Relaxed point defects in N5Mg2Li11 (P63/mmc)

Each is one defect in a periodic cell, named by the atoms that it adds and removes. Nearby atoms may have rearranged, and its site needn't be the most stable one. Unless it was free, the lattice is the bulk crystal's, which may come from another functional.

N in place of one Mg atom (Li198Mg35N91, charge -2, atomic moments summing to 0.7 μB), loosely relaxed in r2SCAN:
324
Lattice="10.5628 0 0 5.2814 9.1476 0 0 0 30.3915" pbc="T T T"
Li 8.865 7.124 0.496
Li 5.389 1.05 0.592
Li 1.584 1.139 0.648
Li 7.081 3.963 0.599
Li 3.514 4.122 0.632
Li 10.505 4.084 0.619
Li 12.284 7.141 0.644
Li 4.999 7.193 0.615
Li 9.784 0.444 0.885
N 10.574 2.225 1.404
N 13.904 8.034 1.401
N 8.79 5.047 1.511
N 7.426 7.975 1.48
N 10.594 8.143 1.521
N 6.154 8.575 1.542
N 3.468 2.062 1.57
N 6.967 2.079 1.626
N 5.225 5.131 1.559
N 12.273 5.115 1.572
Mg 7.114 0.014 2.132
Mg 3.664 0.057 2.119
Mg 8.828 2.973 2.114
Mg 12.27 3.127 2.132
Mg 7.055 5.999 2.086
Mg 10.51 6.113 2.105
Mg 5.22 3.087 2.151
Mg 13.981 6.125 2.179
Li 15.134 8.321 2.817
Li 10.914 1.081 2.875
Li 6.88 8.243 3.348
Li 8.75 4.993 3.511
Li 5.311 5.172 3.547
Li 10.644 8.161 3.517
Li 3.414 1.979 3.554
Li 6.938 2.135 3.575
Li 12.184 5.156 3.571
Li 8.791 1.015 4.168
Li 3.496 4.079 4.212
Li 8.733 7.153 4.194
Li 10.539 3.841 4.252
Li 12.441 7.204 4.314
N 3.506 0.031 4.442
N 7.013 6.118 4.413
N 10.532 6.124 4.414
N 6.971 0.071 4.52
Li 5.237 1.067 4.498
N 1.818 3.068 4.507
N 5.219 3.103 4.501
N 8.696 3.062 4.508
N 3.517 6.042 4.51
Li 1.758 1.048 4.649
Li 6.985 4.091 4.558
Li 5.252 7.087 4.606
N 5.293 9.141 4.605
Li 14.098 8.299 5.235
Li 10.383 1.944 5.325
Li 8.938 5.195 5.543
Li 7.087 8.066 5.513
Li 10.442 8.111 5.543
Li 7.208 1.871 5.608
Li 3.55 2.303 5.613
Li 12.45 4.939 5.577
Li 5.002 4.988 5.619
Li 3.461 0.173 6.478
Li 12.105 2.916 6.502
Li 5.49 3.013 6.525
Li 8.794 3.188 6.509
Li 6.954 5.946 6.451
Li 10.776 6.109 6.466
Li 13.934 6.368 6.494
Li 12.275 8.935 6.515
Li 5.353 9.12 6.555
Li 8.808 1.008 7.375
Li 3.504 4.075 7.41
Li 8.795 7.119 7.363
Li 5.304 0.996 7.605
N 3.508 2.031 7.639
N 10.543 2.029 7.635
Li 10.546 4.091 7.641
N 5.288 5.045 7.641
N 8.783 5.102 7.612
N 12.321 5.092 7.634
Li 5.279 7.103 7.605
N 7.048 8.129 7.617
N 10.549 8.1 7.616
Li 1.741 1.008 7.695
N 7.062 2.035 7.66
Li 7.064 4.062 7.709
N 14.053 8.135 7.654
Li 12.304 7.115 7.788
Li 7.158 6.257 8.644
Li 10.334 0.014 8.712
Li 7.183 0.192 8.697
Li 8.87 2.822 8.684
Li 5.069 3.06 8.679
Li 1.873 3.201 8.671
Li 3.612 5.906 8.676
Li 10.328 6.134 8.66
Li 8.87 8.959 8.651
Li 3.38 1.83 9.624
Li 10.782 2.016 9.624
Li 6.935 2.259 9.642
Li 8.658 4.888 9.616
Li 5.528 5.042 9.626
Li 12.208 5.278 9.625
Li 13.937 7.933 9.64
Li 10.766 8.126 9.621
Li 6.945 8.322 9.616
Li 3.51 4.062 10.627
Li 8.79 7.11 10.628
Li 8.79 1.009 10.652
N 0.005 0.006 10.796
N 3.497 0.002 10.78
Li 5.27 1.016 10.762
N 1.756 3.027 10.788
N 5.288 3.063 10.797
N 8.775 3.052 10.794
Li 10.548 4.062 10.76
N 7.04 6.077 10.783
N 10.564 6.108 10.785
N 14.053 6.103 10.796
Li 5.271 7.104 10.752
N 12.317 9.125 10.798
Li 1.749 1.006 10.997
Li 7.034 4.064 11.026
Li 12.302 7.107 11
Li 7.08 1.946 11.711
Li 10.463 2.03 11.704
Li 3.555 2.121 11.701
Li 12.37 4.996 11.706
Li 5.168 5.078 11.703
Li 8.841 5.17 11.698
Li 7.079 8.046 11.702
Li 10.458 8.127 11.701
Li 14.12 8.203 11.708
Mg 3.505 0.016 13.119
Mg 5.287 3.045 13.12
Mg 12.302 3.031 13.122
Mg 8.788 3.065 13.12
Mg 7.02 6.082 13.12
Mg 10.569 6.093 13.121
Mg 14.067 6.114 13.125
Mg 5.287 9.142 13.119
Mg 12.302 9.128 13.121
N 3.513 2.036 13.698
N 7.037 2.028 13.705
N 10.548 2.029 13.699
N 5.267 5.08 13.699
N 8.794 5.087 13.697
N 12.317 5.076 13.705
N 7.037 8.127 13.702
N 10.547 8.127 13.699
N 14.075 8.135 13.703
Li 1.754 1.008 14.635
Li 5.285 1.023 14.621
Li 8.787 1.024 14.6
Li 3.506 4.073 14.601
Li 7.036 4.058 14.636
Li 10.567 4.073 14.623
Li 5.284 7.122 14.622
Li 8.788 7.124 14.599
Li 12.316 7.108 14.639
Li 3.516 2.042 15.732
Li 10.544 2.03 15.736
Li 5.264 5.081 15.735
Li 8.797 5.093 15.732
Li 10.543 8.131 15.736
Li 14.079 8.142 15.735
Li 7.04 2.027 15.769
Li 12.321 5.076 15.77
Li 7.04 8.125 15.769
N 1.756 1.015 16.687
N 5.282 1.023 16.686
N 8.792 1.024 16.685
N 3.511 4.074 16.684
N 7.038 4.065 16.687
N 10.563 4.074 16.688
N 5.282 7.123 16.686
N 8.793 7.122 16.686
N 12.318 7.113 16.69
Mg 3.532 0.018 17.247
Mg 10.544 0.015 17.247
Mg 1.757 3.034 17.246
Mg 5.262 3.064 17.246
Mg 8.814 3.067 17.247
Mg 3.533 6.116 17.247
Mg 7.037 6.084 17.246
Mg 10.543 6.113 17.247
Mg 12.319 9.132 17.247
Li 1.747 0.928 18.674
Li 5.362 1.064 18.671
Li 8.722 1.076 18.671
Li 7.028 3.976 18.673
Li 3.438 4.127 18.67
Li 10.648 4.111 18.676
Li 12.314 7.024 18.677
Li 5.361 7.162 18.673
Li 8.714 7.179 18.673
Li 3.52 2.043 19.475
Li 10.56 2.045 19.521
Li 5.28 5.092 19.518
Li 8.802 5.094 19.469
Li 10.559 8.139 19.513
Li 14.08 8.142 19.479
N 3.514 0.01 19.61
N 7.038 0.007 19.615
N 10.554 0.006 19.61
N 5.274 3.054 19.603
N 8.795 3.061 19.616
N 12.322 3.056 19.611
N 7.04 6.106 19.611
N 10.556 6.102 19.619
N 14.078 6.108 19.61
Li 7.04 2.043 19.74
Li 12.321 5.092 19.748
Li 7.039 8.142 19.747
Li 5.1 0.939 20.751
Li 8.947 0.915 20.755
Li 1.777 1.223 20.757
Li 3.67 3.96 20.753
Li 10.372 4.004 20.763
Li 7.07 4.275 20.753
Li 5.098 7.046 20.756
Li 8.956 7.005 20.76
Li 12.332 7.324 20.762
Li 7.019 0.235 21.714
Li 8.606 2.938 21.715
Li 5.476 2.959 21.68
Li 12.304 3.28 21.705
Li 10.756 6.01 21.717
Li 13.895 5.987 21.701
Li 7.022 6.321 21.708
Li 8.621 9.041 21.703
Li 5.467 9.062 21.699
Li 3.505 2.043 22.674
Li 10.549 2.044 22.683
Li 5.269 5.096 22.688
Li 8.795 5.09 22.68
Li 10.556 8.139 22.693
Li 14.072 8.143 22.668
N 1.751 1.013 22.763
N 5.285 1.035 22.755
N 8.776 1.038 22.764
N 3.494 4.089 22.758
N 7.04 4.065 22.759
N 10.574 4.089 22.776
N 5.286 7.142 22.762
N 8.778 7.135 22.772
N 12.322 7.107 22.774
Li 7.027 2.043 23.008
Li 12.317 5.089 23.003
Li 7.029 8.142 22.991
Li 5.098 3.155 23.832
Li 3.691 0.116 23.874
Li 10.359 0.118 23.871
Li 1.739 2.862 23.881
Li 8.989 3.184 23.897
Li 7.053 5.903 23.885
Li 3.672 6.237 23.874
Li 10.358 6.215 23.896
Li 12.328 8.931 23.898
Li 1.728 0.772 24.826
Li 5.481 1.135 24.841
Li 8.582 1.161 24.819
Li 7.04 3.838 24.839
Li 10.767 4.225 24.848
Li 12.292 6.864 24.843
Li 5.481 7.271 24.826
Li 8.599 7.251 24.833
Li 3.326 4.199 24.864
Li 3.481 2.067 25.737
N 5.281 3.056 25.818
Li 5.247 5.118 25.75
N 3.481 0.022 25.907
N 7.056 0.045 25.926
Li 10.576 2.031 25.885
N 8.778 3.03 25.928
N 12.314 3.072 25.927
N 7.008 6.139 25.923
N 10.585 6.096 25.931
N 14.067 6.112 25.914
Li 14.098 8.147 25.879
N 5.3 9.143 25.907
Li 8.756 5.069 25.964
Li 10.574 8.203 25.952
Li 7.012 2.059 26.225
Li 7.032 8.151 26.243
Li 12.385 5.059 26.289
Li 8.888 0.984 26.862
Li 1.826 1.14 26.917
Li 10.503 3.994 26.897
Li 5.194 7.015 26.909
Li 8.906 7.093 26.887
Li 12.368 7.205 26.894
Li 5.02 1.17 26.963
Li 3.805 3.908 27.01
Li 6.798 4.199 26.958
Mg 0.006 0 28.322
Mg 6.992 0.072 28.254
Mg 8.729 3.07 28.285
Mg 10.587 6.092 28.312
Mg 12.334 3.078 28.388
Mg 14.074 6.085 28.407
Mg 7.068 6.174 28.377
Mg 8.754 9.103 28.445
N 8.815 1.012 28.813
Mg 5.388 2.997 28.792
N 8.846 7.091 28.849
N 1.743 1.026 28.913
N 5.232 0.971 28.926
N 10.551 4.073 28.86
N 7.057 4.152 28.922
N 5.279 7.124 28.9
N 12.315 7.136 28.856
N 3.545 4.054 28.971
Li 10.459 2.138 29.778
Li 8.795 5.067 29.827
Li 10.627 8.148 29.828
Li 13.895 8.203 29.779
Li 3.415 1.979 29.932
Li 12.273 5.102 29.93
Li 5.338 5.214 29.91
Li 6.836 8.212 30.016
Li 7.657 1.659 30.258

Li in place of one N atom (Li199Mg36N89, charge +2), loosely relaxed in r2SCAN:
324
Lattice="10.5628 0 0 5.2814 9.1476 0 0 0 30.3915" pbc="T T T"
Li 1.932 0.931 0.512
Li 8.627 0.934 0.506
Li 3.601 4.06 0.52
Li 6.965 4.063 0.521
Li 5.281 1.018 0.596
Li 10.558 4.097 0.59
Li 5.284 7.039 0.581
Li 8.666 7.176 0.592
Li 12.443 7.179 0.589
N 3.546 1.992 1.499
N 7.013 1.996 1.498
N 5.28 5.067 1.488
N 8.848 5.085 1.487
N 12.271 5.085 1.492
N 10.561 8.046 1.47
N 7.041 8.111 1.495
N 14.078 8.111 1.497
Mg 1.895 3.078 2.125
Mg 5.277 3.056 2.096
Mg 8.665 3.077 2.126
Mg 3.506 6.055 2.089
Mg 7.053 6.058 2.09
Mg 5.277 9.063 2.099
Mg 8.809 9.102 2.116
Mg 12.311 9.106 2.116
Mg 10.557 6.094 2.286
Li 3.642 1.947 3.521
Li 6.912 1.955 3.52
Li 8.815 5.019 3.544
Li 12.302 5.025 3.543
Li 5.285 5.146 3.505
Li 14.137 8.042 3.507
Li 6.978 8.051 3.506
Li 10.565 8.237 3.546
Li 10.566 2.144 3.588
Li 1.761 0.999 4.291
Li 8.794 0.999 4.257
N 1.764 3.038 4.397
N 5.278 3.025 4.425
N 8.798 3.035 4.393
Li 3.533 4.031 4.375
Li 7.021 4.031 4.4
N 3.513 6.066 4.412
N 7.048 6.068 4.41
Li 8.791 7.103 4.373
Li 12.323 7.102 4.395
N 5.279 9.138 4.407
N 8.803 9.127 4.422
N 12.32 9.13 4.421
N 10.558 6.09 4.465
Li 5.276 0.992 4.644
Li 10.557 4.067 4.584
Li 5.277 7.092 4.572
Li 10.545 1.775 5.622
Li 3.335 2.092 5.602
Li 7.236 2.064 5.599
Li 5.265 4.885 5.602
Li 8.652 5.186 5.62
Li 12.481 5.161 5.619
Li 10.547 7.903 5.627
Li 7.194 8.246 5.594
Li 13.935 8.269 5.592
Li 5.289 2.819 6.537
Li 3.696 6.215 6.54
Li 6.853 6.201 6.54
Li 3.686 0.078 6.569
Li 6.863 0.064 6.57
Li 8.987 3.141 6.555
Li 12.122 3.129 6.555
Li 10.568 5.866 6.585
Li 5.286 8.909 6.581
Li 1.761 1.008 7.547
Li 8.8 1.007 7.542
Li 3.523 4.052 7.506
Li 7.039 4.052 7.516
Li 8.797 7.098 7.541
Li 12.327 7.096 7.548
N 3.532 2.007 7.591
N 7.027 2.006 7.588
N 10.556 2.029 7.592
N 5.276 5.089 7.592
N 8.813 5.052 7.6
N 12.306 5.051 7.6
N 7.026 8.111 7.586
N 10.558 8.13 7.609
N 14.093 8.112 7.586
Li 5.283 1.006 7.818
Li 10.563 4.05 7.842
Li 5.282 7.098 7.834
Li 10.554 0.21 8.74
Li 1.965 2.944 8.731
Li 8.599 2.935 8.728
Li 5.271 3.259 8.716
Li 7.22 5.96 8.72
Li 13.905 5.952 8.717
Li 8.617 9.022 8.733
Li 12.508 9.026 8.735
Li 10.554 6.315 8.75
Li 3.747 1.888 9.662
Li 6.809 1.895 9.661
Li 10.562 2.28 9.659
Li 9.01 4.945 9.667
Li 12.107 4.952 9.667
Li 5.28 5.315 9.665
Li 6.824 7.985 9.657
Li 14.295 7.977 9.656
Li 10.561 8.386 9.67
Li 1.756 1.004 10.709
Li 8.796 1.005 10.706
Li 3.515 4.051 10.713
Li 7.037 4.05 10.714
Li 8.795 7.103 10.719
Li 12.319 7.102 10.721
N 3.54 0.003 10.763
N 7.016 0.005 10.763
N 5.279 3.014 10.755
N 8.822 3.052 10.761
N 12.297 3.054 10.762
N 3.539 6.098 10.754
N 7.017 6.099 10.755
N 10.56 6.062 10.77
N 5.279 9.11 10.758
Li 5.274 1.007 11.108
Li 10.556 4.053 11.092
Li 5.274 7.1 11.09
Li 10.561 1.922 11.724
Li 3.425 2.078 11.726
Li 7.13 2.072 11.725
Li 5.28 4.97 11.726
Li 8.714 5.123 11.729
Li 12.405 5.118 11.729
Li 10.561 8.019 11.727
Li 7.12 8.177 11.724
Li 13.998 8.182 11.724
Mg 5.278 3.028 13.17
Mg 8.813 3.046 13.167
Mg 12.306 3.046 13.17
Mg 3.53 6.098 13.164
Mg 7.025 6.098 13.167
Mg 10.56 6.077 13.167
Mg 5.279 9.126 13.168
Mg 8.812 9.145 13.165
Mg 12.307 9.145 13.167
N 3.517 2.027 13.706
N 7.042 2.027 13.706
N 10.56 2.022 13.704
N 5.279 5.072 13.702
N 8.797 5.076 13.708
N 12.324 5.076 13.708
N 7.042 8.125 13.707
N 10.561 8.122 13.704
N 14.08 8.125 13.706
Li 1.77 1.008 14.64
Li 8.797 1.01 14.64
Li 3.515 4.062 14.639
Li 7.052 4.06 14.639
Li 8.798 7.109 14.639
Li 12.333 7.107 14.639
Li 5.282 1.018 14.67
Li 10.563 4.07 14.671
Li 5.281 7.118 14.669
Li 3.513 2.034 15.776
Li 7.047 2.033 15.776
Li 10.563 2.019 15.75
Li 5.281 5.068 15.751
Li 8.795 5.083 15.777
Li 12.328 5.081 15.777
Li 7.045 8.129 15.777
Li 10.563 8.115 15.751
Li 14.077 8.131 15.777
N 1.766 1.013 16.699
N 5.285 1.02 16.705
N 8.802 1.014 16.699
N 3.521 4.063 16.698
N 7.048 4.063 16.699
N 10.566 4.07 16.705
N 5.284 7.118 16.706
N 8.801 7.112 16.698
N 12.33 7.112 16.699
Mg 10.567 0.015 17.255
Mg 8.821 3.043 17.251
Mg 12.313 3.043 17.253
Mg 5.285 3.063 17.253
Mg 3.539 6.091 17.253
Mg 7.032 6.091 17.255
Mg 10.567 6.114 17.255
Mg 8.822 9.141 17.25
Mg 12.313 9.14 17.253
Li 1.85 0.97 18.683
Li 8.723 0.973 18.683
Li 5.284 1.111 18.688
Li 3.445 4.016 18.684
Li 7.127 4.013 18.684
Li 10.565 4.16 18.686
Li 8.728 7.069 18.683
Li 12.407 7.066 18.682
Li 5.284 7.21 18.687
Li 10.57 2.032 19.335
Li 5.289 5.085 19.335
Li 10.571 8.133 19.339
N 10.566 0.022 19.642
N 8.827 3.034 19.64
N 12.307 3.035 19.64
N 5.285 3.074 19.641
N 3.545 6.086 19.643
N 7.026 6.087 19.644
N 10.566 6.122 19.636
N 8.827 9.134 19.645
N 12.308 9.136 19.646
Li 3.528 2.034 19.697
Li 7.048 2.034 19.698
Li 8.808 5.083 19.692
Li 12.331 5.082 19.691
Li 7.049 8.132 19.691
Li 14.09 8.133 19.691
Li 1.559 1.129 20.748
Li 9.011 1.126 20.748
Li 10.568 3.815 20.749
Li 3.731 4.186 20.75
Li 5.286 6.873 20.749
Li 9.006 7.23 20.748
Li 12.127 7.232 20.747
Li 5.286 0.77 20.754
Li 6.838 4.189 20.75
Li 3.343 0.097 21.69
Li 7.227 0.096 21.691
Li 5.286 2.839 21.68
Li 1.946 3.144 21.681
Li 8.623 3.146 21.678
Li 10.568 5.884 21.669
Li 7.219 6.206 21.69
Li 13.913 6.207 21.687
Li 5.287 8.934 21.685
Li 10.563 2.023 22.58
Li 5.282 5.075 22.586
Li 10.563 8.121 22.576
N 1.75 1.022 22.807
N 5.286 0.992 22.813
N 8.821 1.022 22.808
N 10.568 4.046 22.802
N 3.539 4.066 22.809
N 7.032 4.067 22.808
N 5.287 7.091 22.809
N 8.821 7.118 22.806
N 12.313 7.119 22.805
Li 3.523 2.021 22.873
Li 7.042 2.022 22.872
Li 8.801 5.073 22.864
Li 12.327 5.073 22.865
Li 7.044 8.124 22.884
Li 14.084 8.124 22.883
Li 8.986 2.944 23.846
Li 12.147 2.944 23.848
Li 5.285 3.249 23.845
Li 10.566 6.294 23.832
Li 10.564 0.202 23.856
Li 3.698 5.978 23.863
Li 6.873 5.978 23.864
Li 8.997 9.028 23.864
Li 12.137 9.029 23.864
Li 1.95 0.928 24.799
Li 8.619 0.933 24.799
Li 5.286 1.217 24.811
Li 3.371 3.933 24.804
Li 7.201 3.932 24.804
Li 10.566 4.261 24.794
Li 8.661 6.994 24.801
Li 12.473 6.993 24.799
Li 5.286 7.299 24.798
Li 10.568 1.993 25.767
Li 5.286 5.075 25.81
Li 10.569 8.119 25.82
N 10.565 6.083 25.943
N 1.762 3.025 25.979
N 5.283 3.043 25.969
N 8.806 3.025 25.977
Li 8.81 5.06 26.039
Li 12.326 5.061 26.039
N 7.056 6.095 25.989
N 14.073 6.095 25.986
Li 7.036 8.129 26.021
Li 14.101 8.129 26.018
N 5.284 9.127 25.972
N 8.798 9.132 25.993
N 12.332 9.133 25.993
Li 3.534 2.022 26.079
Li 7.039 2.023 26.082
Li 5.284 0.887 26.9
Li 1.681 1.053 26.879
Li 8.883 1.051 26.878
Li 10.565 3.851 26.872
Li 3.595 4.119 26.883
Li 6.969 4.121 26.883
Li 5.282 6.99 26.885
Li 8.833 7.172 26.878
Li 12.299 7.175 26.876
Mg 10.568 6.033 28.105
Mg 5.283 9.103 28.247
Mg 1.8 3.044 28.299
Mg 5.282 3.029 28.269
Mg 8.767 3.042 28.298
Mg 7.067 6.101 28.299
Mg 14.063 6.1 28.299
Mg 8.771 9.143 28.3
Mg 12.359 9.143 28.302
N 1.743 1.002 28.895
N 5.283 1.011 28.894
N 8.823 1.001 28.893
N 3.53 4.058 28.887
N 7.036 4.059 28.886
N 10.563 4.062 28.91
N 5.283 7.105 28.896
N 8.867 7.068 28.93
N 12.263 7.071 28.927
Li 10.562 1.975 29.654
Li 5.28 5.082 29.741
Li 10.558 8.288 29.717
Li 3.575 2.042 29.803
Li 6.979 2.047 29.802
Li 8.729 5.016 29.787
Li 12.391 5.015 29.792
Li 6.943 8.123 29.813
Li 14.176 8.118 29.815
Li 10.547 6.329 30.362

Li in place of one N atom (Li199Mg36N89, charge -2), relaxed in r2SCAN:
324
Lattice="10.5628 0 0 5.2814 9.1476 0 0 0 30.3915" pbc="T T T"
Li 1.748 1.02 0.521
Li 5.278 1.026 0.533
Li 8.807 1.021 0.516
Li 3.53 4.074 0.529
Li 7.029 4.079 0.547
Li 10.554 4.058 0.518
Li 5.276 7.097 0.54
Li 8.789 7.107 0.539
Li 12.328 7.113 0.534
N 3.519 2.023 1.433
N 7.019 2.028 1.443
N 10.556 2.028 1.381
N 8.792 5.087 1.442
N 12.312 5.09 1.436
N 7.042 8.127 1.445
N 14.061 8.116 1.433
N 5.275 5.079 1.467
N 10.559 8.129 1.453
Mg 7.038 0.004 2.02
Mg 5.259 3.04 2.043
Mg 8.788 3.04 2.007
Mg 12.327 3.059 1.99
Mg 10.554 6.091 2.021
Mg 14.064 6.086 2.044
Mg 8.796 9.143 2.017
Mg 15.825 9.131 2.002
Mg 7.039 6.107 2.062
Li 10.607 2.03 3.303
Li 3.418 2.025 3.428
Li 7.069 2.08 3.437
Li 8.816 5.005 3.427
Li 12.281 5.016 3.449
Li 10.566 8.122 3.426
Li 14.113 8.138 3.419
Li 6.986 8.205 3.446
Li 5.266 5.072 3.458
N 1.758 3.039 4.247
Li 5.289 1.03 4.284
N 8.753 3.052 4.268
Li 8.786 7.125 4.274
Li 12.316 7.092 4.325
N 15.806 9.115 4.255
Li 8.77 1.001 4.37
N 5.271 3.051 4.41
Li 3.493 4.058 4.375
Li 7.029 4.07 4.399
N 7.039 6.106 4.408
N 10.552 6.119 4.394
N 14.075 6.094 4.399
Li 5.277 7.112 4.366
N 8.825 9.144 4.4
N 12.299 9.13 4.402
Li 1.731 1.003 4.541
Li 10.539 4.047 4.504
Li 10.476 2.005 5.241
Li 3.641 1.974 5.518
Li 8.775 5.236 5.506
Li 14.015 8.108 5.505
Li 10.559 8.174 5.477
Li 7.031 1.988 5.567
Li 5.262 5.099 5.551
Li 12.265 5.145 5.601
Li 7.124 8.044 5.584
Li 1.84 2.983 6.288
Li 8.726 3.227 6.387
Li 5.274 9.02 6.36
Li 5.3 3.094 6.51
Li 7.036 6.051 6.544
Li 14.076 6.125 6.499
Li 10.495 6.228 6.469
Li 8.857 9.14 6.479
Li 12.288 9.092 6.483
N 8.731 5.203 7.525
N 14.062 8.073 7.539
Li 1.913 0.837 7.622
Li 8.708 0.923 7.574
Li 5.284 1.031 7.598
N 3.549 2.031 7.568
N 7.011 2.039 7.636
Li 10.648 2.107 7.6
Li 3.49 4.057 7.557
Li 7.054 4.07 7.642
Li 10.521 4.356 7.593
N 5.265 5.06 7.599
Li 5.277 7.095 7.591
Li 8.786 7.13 7.6
Li 12.329 7.132 7.592
N 10.561 8.151 7.597
N 12.361 5.173 7.656
N 7.066 8.028 7.655
Li 7.008 0.022 8.7
Li 5.241 3.079 8.694
Li 3.532 6.029 8.659
Li 7.03 6.135 8.675
Li 10.585 6.212 8.717
Li 8.876 9.06 8.726
Li 5.306 8.992 8.837
Li 8.732 2.998 8.891
Li 12.36 3.228 8.852
Li 3.502 1.962 9.624
Li 5.305 5.086 9.646
Li 8.808 5.15 9.585
Li 13.987 8.046 9.618
Li 6.926 1.998 9.68
Li 12.313 5.258 9.687
Li 7.117 8.087 9.685
Li 10.613 8.154 9.717
Li 10.619 1.984 9.959
Li 8.803 0.992 10.709
Li 10.553 4.037 10.651
Li 1.763 0.987 10.805
N 5.275 3.046 10.793
Li 3.506 4.058 10.795
Li 7.049 4.056 10.835
N 7.041 6.087 10.79
N 10.568 6.117 10.8
N 14.072 6.095 10.782
Li 5.272 7.1 10.817
N 8.816 9.126 10.8
N 12.295 9.138 10.785
Li 5.258 1.024 10.891
N 1.775 3.035 10.931
N 8.778 3.025 10.947
Li 8.799 7.087 10.87
Li 12.327 7.118 10.947
N 5.292 9.095 10.939
Li 8.85 5.005 11.742
Li 5.269 5.063 11.737
Li 7.112 2.023 11.769
Li 3.478 2.063 11.756
Li 12.278 4.984 11.766
Li 6.995 8.132 11.773
Li 10.533 8.124 11.767
Li 14.139 8.176 11.752
Li 10.523 2.055 11.894
Mg 7.053 6.081 13.141
Mg 14.071 6.089 13.139
Mg 1.766 3.035 13.196
Mg 5.28 3.034 13.152
Mg 8.781 3.045 13.203
Mg 10.556 6.089 13.176
Mg 5.28 9.128 13.189
Mg 8.792 9.142 13.175
Mg 12.321 9.139 13.176
N 5.28 5.073 13.728
N 10.56 8.124 13.741
N 14.069 8.113 13.749
N 3.528 2.018 13.756
N 7.025 2.017 13.762
N 10.559 2.022 13.814
N 8.802 5.079 13.755
N 12.318 5.08 13.754
N 7.049 8.112 13.759
Li 5.288 7.091 14.649
Li 1.75 1.012 14.683
Li 5.282 1.019 14.662
Li 8.812 1.013 14.672
Li 3.532 4.069 14.652
Li 7.027 4.069 14.666
Li 10.566 4.051 14.674
Li 8.79 7.106 14.656
Li 12.332 7.103 14.66
Li 3.523 2.029 15.785
Li 7.037 2.025 15.788
Li 10.559 2.027 15.811
Li 5.275 5.077 15.784
Li 8.8 5.078 15.784
Li 12.325 5.076 15.785
Li 7.04 8.118 15.787
Li 10.559 8.123 15.777
Li 14.084 8.118 15.78
N 1.762 1.014 16.731
N 5.283 1.012 16.723
N 8.805 1.014 16.729
N 3.526 4.065 16.718
N 7.04 4.065 16.721
N 10.564 4.062 16.73
N 5.283 7.107 16.717
N 8.805 7.112 16.722
N 12.324 7.112 16.721
Mg 1.767 3.05 17.283
Mg 5.284 3.045 17.281
Mg 8.8 3.05 17.284
Mg 3.521 6.097 17.281
Mg 7.046 6.097 17.28
Mg 10.565 6.095 17.279
Mg 5.283 9.14 17.282
Mg 8.803 9.145 17.279
Mg 12.328 9.145 17.278
Li 1.764 1.014 18.695
Li 5.286 1.013 18.692
Li 8.804 1.014 18.694
Li 3.528 4.067 18.691
Li 7.041 4.066 18.693
Li 10.566 4.066 18.694
Li 5.285 7.109 18.691
Li 8.807 7.115 18.691
Li 12.324 7.115 18.692
Li 3.529 2.035 19.615
Li 7.048 2.035 19.616
Li 10.57 2.035 19.615
N 1.763 3.049 19.647
N 5.282 3.049 19.644
N 8.802 3.049 19.647
Li 5.288 5.085 19.623
Li 8.809 5.086 19.616
Li 12.331 5.085 19.616
N 3.523 6.097 19.643
N 7.042 6.097 19.644
N 10.564 6.098 19.647
Li 7.05 8.133 19.616
Li 10.569 8.134 19.62
Li 14.09 8.133 19.616
N 5.282 9.144 19.647
N 8.804 9.146 19.648
N 12.323 9.145 19.647
Li 1.774 1.022 20.775
Li 5.293 1.021 20.774
Li 8.814 1.022 20.775
Li 3.53 4.069 20.774
Li 7.057 4.07 20.775
Li 10.575 4.072 20.775
Li 5.294 7.125 20.774
Li 8.815 7.121 20.774
Li 12.334 7.122 20.774
Li 0.009 0.006 21.705
Li 3.53 0.004 21.705
Li 7.05 0.004 21.704
Li 1.768 3.053 21.705
Li 5.29 3.054 21.703
Li 8.812 3.052 21.705
Li 3.53 6.102 21.703
Li 7.049 6.102 21.704
Li 10.571 6.103 21.704
N 1.781 1.028 22.793
N 5.302 1.029 22.793
N 8.823 1.028 22.793
Li 3.531 2.038 22.793
Li 7.052 2.038 22.793
Li 10.573 2.038 22.793
N 3.541 4.077 22.792
N 7.063 4.077 22.793
N 10.583 4.077 22.793
Li 5.292 5.087 22.793
Li 8.812 5.087 22.793
Li 12.334 5.087 22.793
N 5.302 7.127 22.793
N 8.823 7.127 22.793
N 12.344 7.127 22.792
Li 7.052 8.136 22.793
Li 10.573 8.136 22.793
Li 14.094 8.136 22.792
Li 0.007 0.008 23.881
Li 3.529 0.006 23.882
Li 7.049 0.005 23.881
Li 1.767 3.054 23.881
Li 5.289 3.056 23.882
Li 8.811 3.055 23.881
Li 3.53 6.105 23.882
Li 7.049 6.103 23.883
Li 10.57 6.105 23.881
Li 1.772 1.024 24.811
Li 5.293 1.024 24.811
Li 8.812 1.025 24.811
Li 3.529 4.072 24.811
Li 7.056 4.071 24.812
Li 10.575 4.074 24.81
Li 5.293 7.127 24.812
Li 8.814 7.123 24.811
Li 12.334 7.123 24.811
N 3.521 0.002 25.939
N 7.04 0.002 25.938
N 10.562 0.001 25.939
N 5.281 3.053 25.942
N 8.8 3.053 25.939
N 12.323 3.053 25.938
N 7.041 6.101 25.942
N 10.562 6.102 25.938
N 14.084 6.101 25.941
Li 3.527 2.039 25.969
Li 7.046 2.039 25.971
Li 10.567 2.039 25.97
Li 5.287 5.089 25.963
Li 8.807 5.09 25.969
Li 12.328 5.09 25.971
Li 7.047 8.138 25.97
Li 10.568 8.138 25.965
Li 14.088 8.138 25.969
Li 1.762 1.02 26.891
Li 5.281 1.017 26.894
Li 8.801 1.019 26.892
Li 3.525 4.071 26.893
Li 7.039 4.072 26.895
Li 10.562 4.071 26.891
Li 5.281 7.115 26.894
Li 8.804 7.119 26.894
Li 12.322 7.121 26.894
Mg 3.519 0.002 28.307
Mg 7.042 0.005 28.309
Mg 5.28 3.05 28.305
Mg 1.765 3.055 28.303
Mg 8.797 3.055 28.304
Mg 7.043 6.103 28.306
Mg 10.561 6.1 28.306
Mg 14.082 6.102 28.306
Mg 5.281 9.145 28.304
N 1.758 1.019 28.856
N 5.28 1.017 28.864
N 8.802 1.019 28.856
N 3.523 4.07 28.865
N 7.037 4.07 28.869
N 10.561 4.068 28.855
N 5.28 7.113 28.867
N 8.802 7.118 28.865
N 12.32 7.117 28.862
Li 3.518 2.03 29.798
Li 7.032 2.039 29.804
Li 10.558 2.032 29.775
Li 5.28 5.08 29.803
Li 8.792 5.083 29.801
Li 12.317 5.085 29.8
Li 7.036 8.126 29.805
Li 10.556 8.129 29.809
Li 14.078 8.124 29.799
